Relaxed crystal structures

Zr2InB2 (P-6m2), relaxed in r2SCAN:
{"group": "P-6m2", "cell": {"a": 3.233, "c": 8.467}, "sites": [["Zr", "2g", 0, 0, 0.1987], ["B", "1c", "1/3", "2/3", 0], ["B", "1e", "2/3", "1/3", 0], ["In", "1d", "1/3", "2/3", 0.5]]}

Zr3Tl2B4 (P-3m1), relaxed in r2SCAN:
{"group": "P-3m1", "cell": {"a": 3.23, "c": 14.879}, "sites": [["Zr", "1a", 0, 0, 0], ["Zr", "2c", 0, 0, 0.2318], ["B", "2d", "1/3", "2/3", 0.1186], ["B", "2d", "2/3", "1/3", 0.1187], ["Tl", "2d", "1/3", "2/3", 0.4063]]}

Zr3In2B4 (P-3m1), relaxed in r2SCAN:
{"group": "P-3m1", "cell": {"a": 3.211, "c": 14.686}, "sites": [["Zr", "1a", 0, 0, 0], ["Zr", "2c", 0, 0, 0.2363], ["B", "2d", "1/3", "2/3", 0.1203], ["B", "2d", "2/3", "1/3", 0.1208], ["In", "2d", "1/3", "2/3", 0.4093]]}

Zr3Cd2B4 (P-3m1), relaxed in r2SCAN:
{"group": "P-3m1", "cell": {"a": 3.186, "c": 14.544}, "sites": [["Zr", "1a", 0, 0, 0], ["Zr", "2c", 0, 0, 0.2393], ["B", "2d", "1/3", "2/3", 0.122], ["B", "2d", "2/3", "1/3", 0.1225], ["Cd", "2d", "1/3", "2/3", 0.4147]]}

Zr3Cd2B4 (R-3m), relaxed in r2SCAN:
{"group": "R-3m", "cell": {"a": 3.194, "c": 43.482}, "sites": [["Zr", "3a", 0, 0, 0], ["Zr", "6c", 0, 0, 0.0797], ["B", "6c", 0, 0, 0.2925], ["B", "6c", 0, 0, 0.3743], ["Cd", "6c", 0, 0, 0.1951]]}

Zr3Ag2B4 (R-3m), relaxed in r2SCAN:
{"group": "R-3m", "cell": {"a": 3.162, "c": 42.198}, "sites": [["Zr", "3a", 0, 0, 0], ["Zr", "6c", 0, 0, 0.0831], ["B", "6c", 0, 0, 0.2912], ["B", "6c", 0, 0, 0.3757], ["Ag", "6c", 0, 0, 0.1934]]}

Zr2AgB3 (R-3m), relaxed in r2SCAN:
{"group": "R-3m", "cell": {"a": 3.166, "c": 52.771}, "sites": [["Zr", "6c", 0, 0, 0.0338], ["Zr", "6c", 0, 0, 0.0999], ["B", "6c", 0, 0, 0.3334], ["B", "6c", 0, 0, 0.266], ["B", "6c", 0, 0, 0.4009], ["Ag", "6c", 0, 0, 0.188]]}

Zr2AgB3 (P-3m1), relaxed in r2SCAN:
{"group": "P-3m1", "cell": {"a": 3.17, "c": 17.521}, "sites": [["Zr", "2c", 0, 0, 0.1015], ["Zr", "2c", 0, 0, 0.3007], ["B", "2d", "1/3", "2/3", -0.0001], ["B", "2d", "1/3", "2/3", 0.2028], ["B", "2d", "2/3", "1/3", 0.2032], ["Ag", "2d", "1/3", "2/3", 0.4367]]}

Zr3Cd2B4 (R3m), relaxed in r2SCAN:
{"group": "R3m", "cell": {"a": 3.19, "c": 43.577}, "sites": [["Zr", "3a", 0, 0, 0], ["Zr", "3a", 0, 0, 0.0797], ["Zr", "3a", 0, 0, 0.9203], ["B", "3a", 0, 0, 0.2926], ["B", "3a", 0, 0, 0.3741], ["B", "3a", 0, 0, 0.6258], ["B", "3a", 0, 0, 0.7075], ["Cd", "3a", 0, 0, 0.4714], ["Cd", "3a", 0, 0, 0.1951]]}

Zr2AgB3 (R3m), relaxed in r2SCAN:
{"group": "R3m", "cell": {"a": 3.17, "c": 52.598}, "sites": [["Zr", "3a", 0, 0, 0.0338], ["Zr", "3a", 0, 0, 0.9661], ["Zr", "3a", 0, 0, 0.1001], ["Zr", "3a", 0, 0, 0.8998], ["B", "3a", 0, 0, 0.3333], ["B", "3a", 0, 0, 0.6666], ["B", "3a", 0, 0, 0.2657], ["B", "3a", 0, 0, 0.4008], ["B", "3a", 0, 0, 0.5989], ["B", "3a", 0, 0, 0.7343], ["Ag", "3a", 0, 0, 0.4789], ["Ag", "3a", 0, 0, 0.1879]]}

Zr2AgB3 (P-3m1), relaxed in r2SCAN:
{"group": "P-3m1", "cell": {"a": 3.163, "c": 35.17}, "sites": [["Zr", "1a", 0, 0, 0], ["Zr", "2c", 0, 0, 0.101], ["Zr", "2c", 0, 0, 0.2022], ["Zr", "2c", 0, 0, 0.3018], ["Zr", "1b", 0, 0, 0.5], ["B", "2d", "1/3", "2/3", 0.0505], ["B", "2d", "2/3", "1/3", 0.0505], ["B", "2d", "1/3", "2/3", 0.1517], ["B", "2d", "2/3", "1/3", 0.1517], ["B", "2d", "1/3", "2/3", 0.2528], ["B", "2d", "2/3", "1/3", 0.253], ["Ag", "2d", "1/3", "2/3", 0.3694], ["Ag", "2d", "2/3", "1/3", 0.4324]]}
